Relaxed surfaces of Y5Cu2Te2 (Cmce)

Miller indices refer to the conventional cell with roughly a = 15.4 Å, b = 7.9 Å, c = 7.8 Å. A slab's termination, or an adsorbate's site, needn't be the most stable one. Unless it was free, the lattice is the bulk crystal's, which may come from another functional.

A (100) slab (8 Cu, 8 Te and 20 Y atoms, net moment 1.8 μB), relaxed in r2SCAN+rVV10:
36
Lattice="7.7438 0 0 0 7.8109 0 0 0 29.2678" pbc="T T F"
Te 3.872 0 7.646
Te 0 3.905 7.646
Y 1.299 1.316 8.959
Y 5.17 2.589 8.959
Y 2.573 5.222 8.959
Y 6.445 6.495 8.959
Y 3.872 0 10.802
Cu 6.775 0.985 10.809
Cu 2.903 2.92 10.809
Y 0 3.905 10.802
Cu 4.841 4.891 10.809
Cu 0.969 6.826 10.809
Y 1.252 1.278 12.664
Y 5.124 2.627 12.664
Y 2.62 5.183 12.664
Y 6.492 6.533 12.664
Te 3.872 0 13.967
Te 0 3.905 13.967
Te 0 0 15.3
Te 3.872 3.905 15.3
Y 2.62 1.278 16.604
Y 6.492 2.627 16.604
Y 1.252 5.183 16.604
Y 5.124 6.533 16.604
Y 0 0 18.466
Cu 4.841 0.985 18.459
Cu 0.969 2.92 18.459
Y 3.872 3.905 18.466
Cu 6.775 4.891 18.459
Cu 2.903 6.826 18.459
Y 2.573 1.316 20.309
Y 6.445 2.589 20.309
Y 1.299 5.222 20.309
Y 5.17 6.495 20.309
Te 0 0 21.621
Te 3.872 3.905 21.621
